Relaxed structures from a DFT study of atomic H adsorbed on Al-terminated Al3Ti(110)

They can include metastable forms and reference structures, such as a clean host or a free molecule. Learned potentials proposed many of the starting structures, and made any amorphous part.

A slab (Al66HTi18), relaxed in rev-vdW-DF2 with the first 48 atoms held:
85
Lattice="10.842 0 0 -2.7105 12.9145 0 0 0 22.5" pbc="T T F"
Al 1.355 2.152 6
Al 4.066 2.152 6
Al 6.776 2.152 6
Al 9.487 2.152 6
Al -1.355 6.457 6
Al 1.355 6.457 6
Al 4.066 6.457 6
Al 6.776 6.457 6
Al -1.355 10.762 6
Al 1.355 10.762 6
Al 4.066 10.762 6
Al 6.776 10.762 6
Al 0 0 7.355
Ti 2.711 0 7.355
Al 5.421 0 7.355
Ti 8.132 0 7.355
Ti 0 4.305 7.355
Al 2.71 4.305 7.355
Ti 5.421 4.305 7.355
Al 8.132 4.305 7.355
Al 0 8.61 7.355
Ti 2.711 8.61 7.355
Al 5.421 8.61 7.355
Ti 8.131 8.61 7.355
Al 1.355 2.152 8.71
Al 4.066 2.152 8.71
Al 6.776 2.152 8.71
Al 9.487 2.152 8.71
Al -1.355 6.457 8.71
Al 1.355 6.457 8.71
Al 4.066 6.457 8.71
Al 6.776 6.457 8.71
Al -1.355 10.762 8.71
Al 1.355 10.762 8.71
Al 4.066 10.762 8.71
Al 6.776 10.762 8.71
Ti 0 0 10.066
Al 2.711 0 10.066
Ti 5.421 0 10.066
Al 8.132 0 10.066
Al 0 4.305 10.066
Ti 2.71 4.305 10.066
Al 5.421 4.305 10.066
Ti 8.132 4.305 10.066
Ti 0 8.61 10.066
Al 2.711 8.61 10.066
Ti 5.421 8.61 10.066
Al 8.131 8.61 10.066
Al 1.355 2.155 11.406
Al 4.065 2.155 11.406
Al 6.775 2.155 11.405
Al 9.487 2.154 11.406
Al -1.353 6.457 11.409
Al 1.356 6.454 11.41
Al 4.064 6.456 11.408
Al 6.774 6.457 11.408
Al -1.35 10.759 11.414
Al 1.363 10.762 11.388
Al 4.057 10.762 11.389
Al 6.77 10.761 11.414
Ti 2.711 0.004 12.79
Ti 8.13 0.007 12.79
Ti 0 4.304 12.783
Ti 5.419 4.306 12.782
Ti 2.71 8.633 12.831
Ti 8.131 8.596 12.781
Al -0.014 8.582 12.939
Al 5.435 8.584 12.942
Al 0 0.003 12.97
Al 2.711 4.304 12.962
Al 8.13 4.301 12.962
Al 2.71 12.896 12.975
Al 1.254 10.782 13.997
Al 4.169 10.784 13.998
Al 1.356 2.155 14.06
Al 4.071 2.155 14.057
Al 6.77 2.153 14.057
Al 9.488 2.155 14.06
Al 1.352 6.448 14.065
Al 4.069 6.45 14.063
Al 6.777 6.448 14.065
Al 9.486 6.445 14.067
Al -1.388 10.738 14.065
Al 6.809 10.737 14.066
H 2.71 9.738 14.502

A slab (Al66HTi18), relaxed in rev-vdW-DF2 with the first 48 atoms held:
85
Lattice="10.842 0 0 -2.7105 12.9145 0 0 0 22.5" pbc="T T F"
Al 1.355 2.152 6
Al 4.066 2.152 6
Al 6.776 2.152 6
Al 9.487 2.152 6
Al -1.355 6.457 6
Al 1.355 6.457 6
Al 4.066 6.457 6
Al 6.776 6.457 6
Al -1.355 10.762 6
Al 1.355 10.762 6
Al 4.066 10.762 6
Al 6.776 10.762 6
Al 0 0 7.355
Ti 2.711 0 7.355
Al 5.421 0 7.355
Ti 8.132 0 7.355
Ti 0 4.305 7.355
Al 2.71 4.305 7.355
Ti 5.421 4.305 7.355
Al 8.132 4.305 7.355
Al 0 8.61 7.355
Ti 2.711 8.61 7.355
Al 5.421 8.61 7.355
Ti 8.131 8.61 7.355
Al 1.355 2.152 8.71
Al 4.066 2.152 8.71
Al 6.776 2.152 8.71
Al 9.487 2.152 8.71
Al -1.355 6.457 8.71
Al 1.355 6.457 8.71
Al 4.066 6.457 8.71
Al 6.776 6.457 8.71
Al -1.355 10.762 8.71
Al 1.355 10.762 8.71
Al 4.066 10.762 8.71
Al 6.776 10.762 8.71
Ti 0 0 10.066
Al 2.711 0 10.066
Ti 5.421 0 10.066
Al 8.132 0 10.066
Al 0 4.305 10.066
Ti 2.71 4.305 10.066
Al 5.421 4.305 10.066
Ti 8.132 4.305 10.066
Ti 0 8.61 10.066
Al 2.711 8.61 10.066
Ti 5.421 8.61 10.066
Al 8.131 8.61 10.066
Al 1.353 2.151 11.407
Al 4.061 2.158 11.4
Al 6.776 2.16 11.406
Al 9.486 2.155 11.406
Al -1.353 6.462 11.408
Al 1.358 6.455 11.407
Al 4.066 6.455 11.406
Al 6.775 6.461 11.406
Al 1.343 10.742 11.404
Al -1.367 10.765 11.408
Al 4.058 10.757 11.411
Al 6.768 10.76 11.408
Ti 8.091 0.014 12.825
Ti 0.012 4.31 12.778
Ti 5.429 4.29 12.79
Ti 2.71 8.596 12.78
Ti 8.13 8.608 12.785
Ti -0.006 12.912 12.792
Al 2.655 12.853 12.848
Al 8.16 4.352 12.924
Al 10.829 0.004 12.972
Al 2.719 4.298 12.96
Al -0.001 8.603 12.961
Al 5.425 8.584 12.951
Al 4.068 2.14 14.049
H 6.733 0.412 14.077
Al 1.362 2.154 14.062
Al 9.515 2.204 14.055
Al 6.811 2.261 14.083
Al 4.071 6.443 14.062
Al -1.347 6.464 14.068
Al 1.362 6.452 14.06
Al 6.781 6.455 14.066
Al 4.061 10.685 14.063
Al -1.36 10.758 14.062
Al 1.358 10.752 14.064
Al 6.768 10.756 14.059

A slab (Al66HTi18), relaxed in rev-vdW-DF2 with the first 48 atoms held:
85
Lattice="10.842 0 0 -2.7105 12.9145 0 0 0 22.5" pbc="T T F"
Al 1.355 2.152 6
Al 4.066 2.152 6
Al 6.776 2.152 6
Al 9.487 2.152 6
Al -1.355 6.457 6
Al 1.355 6.457 6
Al 4.066 6.457 6
Al 6.776 6.457 6
Al -1.355 10.762 6
Al 1.355 10.762 6
Al 4.066 10.762 6
Al 6.776 10.762 6
Al 0 0 7.355
Ti 2.711 0 7.355
Al 5.421 0 7.355
Ti 8.132 0 7.355
Ti 0 4.305 7.355
Al 2.71 4.305 7.355
Ti 5.421 4.305 7.355
Al 8.132 4.305 7.355
Al 0 8.61 7.355
Ti 2.711 8.61 7.355
Al 5.421 8.61 7.355
Ti 8.131 8.61 7.355
Al 1.355 2.152 8.71
Al 4.066 2.152 8.71
Al 6.776 2.152 8.71
Al 9.487 2.152 8.71
Al -1.355 6.457 8.71
Al 1.355 6.457 8.71
Al 4.066 6.457 8.71
Al 6.776 6.457 8.71
Al -1.355 10.762 8.71
Al 1.355 10.762 8.71
Al 4.066 10.762 8.71
Al 6.776 10.762 8.71
Ti 0 0 10.066
Al 2.711 0 10.066
Ti 5.421 0 10.066
Al 8.132 0 10.066
Al 0 4.305 10.066
Ti 2.71 4.305 10.066
Al 5.421 4.305 10.066
Ti 8.132 4.305 10.066
Ti 0 8.61 10.066
Al 2.711 8.61 10.066
Ti 5.421 8.61 10.066
Al 8.131 8.61 10.066
Al 1.355 2.155 11.402
Al 4.066 2.155 11.402
Al 6.779 2.154 11.411
Al 9.484 2.155 11.411
Al 1.357 6.455 11.403
Al 4.066 6.457 11.405
Al 6.776 6.456 11.406
Al 9.485 6.455 11.402
Al -1.342 10.756 11.419
Al 1.341 10.756 11.418
Al 4.061 10.762 11.417
Al 6.781 10.762 11.415
Ti 2.71 0.048 12.736
Ti 8.131 0 12.786
Ti -0.001 4.312 12.785
Ti 5.422 4.308 12.78
Ti 2.71 8.6 12.777
Ti 8.131 8.6 12.778
Al -0.001 8.588 12.883
Al 0.011 0.002 12.987
Al 5.41 0.003 12.986
Al 2.711 4.31 12.959
Al 8.132 4.303 12.964
Al 5.421 8.603 12.959
Al 1.353 2.164 14.057
Al 4.068 2.165 14.057
Al 6.78 2.152 14.065
Al 9.483 2.153 14.066
Al -1.356 6.464 14.058
Al 1.353 6.465 14.059
Al 4.066 6.456 14.057
Al 6.778 6.455 14.059
Al -1.388 10.713 14.075
Al 1.389 10.713 14.072
Al 4.074 10.758 14.07
Al 6.766 10.758 14.069
H 0.002 10.734 15.204

A slab (Al66HTi18), relaxed in rev-vdW-DF2 with the first 48 atoms held:
85
Lattice="10.842 0 0 -2.7105 12.9145 0 0 0 22.5" pbc="T T F"
Al 1.355 2.152 6
Al 4.066 2.152 6
Al 6.776 2.152 6
Al 9.487 2.152 6
Al -1.355 6.457 6
Al 1.355 6.457 6
Al 4.066 6.457 6
Al 6.776 6.457 6
Al -1.355 10.762 6
Al 1.355 10.762 6
Al 4.066 10.762 6
Al 6.776 10.762 6
Al 0 0 7.355
Ti 2.711 0 7.355
Al 5.421 0 7.355
Ti 8.132 0 7.355
Ti 0 4.305 7.355
Al 2.71 4.305 7.355
Ti 5.421 4.305 7.355
Al 8.132 4.305 7.355
Al 0 8.61 7.355
Ti 2.711 8.61 7.355
Al 5.421 8.61 7.355
Ti 8.131 8.61 7.355
Al 1.355 2.152 8.71
Al 4.066 2.152 8.71
Al 6.776 2.152 8.71
Al 9.487 2.152 8.71
Al -1.355 6.457 8.71
Al 1.355 6.457 8.71
Al 4.066 6.457 8.71
Al 6.776 6.457 8.71
Al -1.355 10.762 8.71
Al 1.355 10.762 8.71
Al 4.066 10.762 8.71
Al 6.776 10.762 8.71
Ti 0 0 10.066
Al 2.711 0 10.066
Ti 5.421 0 10.066
Al 8.132 0 10.066
Al 0 4.305 10.066
Ti 2.71 4.305 10.066
Al 5.421 4.305 10.066
Ti 8.132 4.305 10.066
Ti 0 8.61 10.066
Al 2.711 8.61 10.066
Ti 5.421 8.61 10.066
Al 8.131 8.61 10.066
Al 1.355 2.16 11.406
Al 4.065 2.155 11.405
Al 6.774 2.151 11.407
Al 9.482 2.16 11.4
Al -1.354 6.455 11.406
Al 1.354 6.462 11.405
Al 4.068 6.462 11.408
Al 6.779 6.455 11.406
Al 6.764 10.742 11.404
Al -1.362 10.757 11.41
Al 1.348 10.76 11.408
Al 4.055 10.765 11.408
Ti 2.672 0.016 12.827
Ti 0.009 4.291 12.79
Ti 5.435 4.311 12.778
Ti 2.711 8.61 12.785
Ti 8.132 8.597 12.78
Ti 5.417 12.913 12.792
Al 8.077 12.851 12.846
Al 2.74 4.353 12.928
Al 5.41 0.005 12.973
Al 8.142 4.299 12.96
Al 0.006 8.586 12.952
Al 5.422 8.604 12.962
Al 9.492 2.139 14.049
H 1.31 0.407 14.085
Al 4.098 2.205 14.056
Al 6.786 2.155 14.061
Al 1.393 2.259 14.081
Al -1.348 6.444 14.061
Al 1.361 6.456 14.066
Al 4.076 6.465 14.068
Al 6.785 6.453 14.06
Al -1.358 10.689 14.062
Al 1.349 10.756 14.059
Al 4.063 10.759 14.062
Al 6.781 10.754 14.065

A slab (Al66HTi18), relaxed in rev-vdW-DF2 with the first 48 atoms held:
85
Lattice="10.842 0 0 -2.7105 12.9145 0 0 0 22.5" pbc="T T F"
Al 1.355 2.152 6
Al 4.066 2.152 6
Al 6.776 2.152 6
Al 9.487 2.152 6
Al -1.355 6.457 6
Al 1.355 6.457 6
Al 4.066 6.457 6
Al 6.776 6.457 6
Al -1.355 10.762 6
Al 1.355 10.762 6
Al 4.066 10.762 6
Al 6.776 10.762 6
Al 0 0 7.355
Ti 2.711 0 7.355
Al 5.421 0 7.355
Ti 8.132 0 7.355
Ti 0 4.305 7.355
Al 2.71 4.305 7.355
Ti 5.421 4.305 7.355
Al 8.132 4.305 7.355
Al 0 8.61 7.355
Ti 2.711 8.61 7.355
Al 5.421 8.61 7.355
Ti 8.131 8.61 7.355
Al 1.355 2.152 8.71
Al 4.066 2.152 8.71
Al 6.776 2.152 8.71
Al 9.487 2.152 8.71
Al -1.355 6.457 8.71
Al 1.355 6.457 8.71
Al 4.066 6.457 8.71
Al 6.776 6.457 8.71
Al -1.355 10.762 8.71
Al 1.355 10.762 8.71
Al 4.066 10.762 8.71
Al 6.776 10.762 8.71
Ti 0 0 10.066
Al 2.711 0 10.066
Ti 5.421 0 10.066
Al 8.132 0 10.066
Al 0 4.305 10.066
Ti 2.71 4.305 10.066
Al 5.421 4.305 10.066
Ti 8.132 4.305 10.066
Ti 0 8.61 10.066
Al 2.711 8.61 10.066
Ti 5.421 8.61 10.066
Al 8.131 8.61 10.066
Al 1.348 2.148 11.409
Al 4.062 2.152 11.408
Al 6.772 2.154 11.407
Al 9.483 2.155 11.406
Al -1.351 6.456 11.373
Al 1.355 6.458 11.405
Al 4.061 6.457 11.374
Al -1.352 10.763 11.408
Al 1.362 10.765 11.409
Al 4.069 10.76 11.406
Al 6.78 10.76 11.407
Al 6.776 6.457 11.472
Ti 2.712 0 12.785
Ti 8.132 0.001 12.786
Ti -0.004 4.306 12.773
Ti 5.401 4.298 12.759
Ti 2.716 8.609 12.773
Ti 8.152 8.616 12.76
Al 5.422 0.002 12.968
Al 2.7 4.287 12.955
Al 8.113 4.347 12.977
Al 0.012 8.626 12.955
Al 5.441 8.567 12.983
Al -2.71 12.912 12.968
Al 4.043 6.438 14.009
Al -1.33 6.476 14.009
Al 1.351 2.152 14.065
Al 4.066 2.157 14.062
Al 6.77 2.17 14.06
Al 9.482 2.155 14.057
Al 1.357 6.457 14.052
Al 6.786 10.746 14.06
Al -1.353 10.758 14.062
Al 1.363 10.762 14.065
Al 4.073 10.76 14.057
Al 6.778 6.455 14.316
H 6.785 6.447 15.934
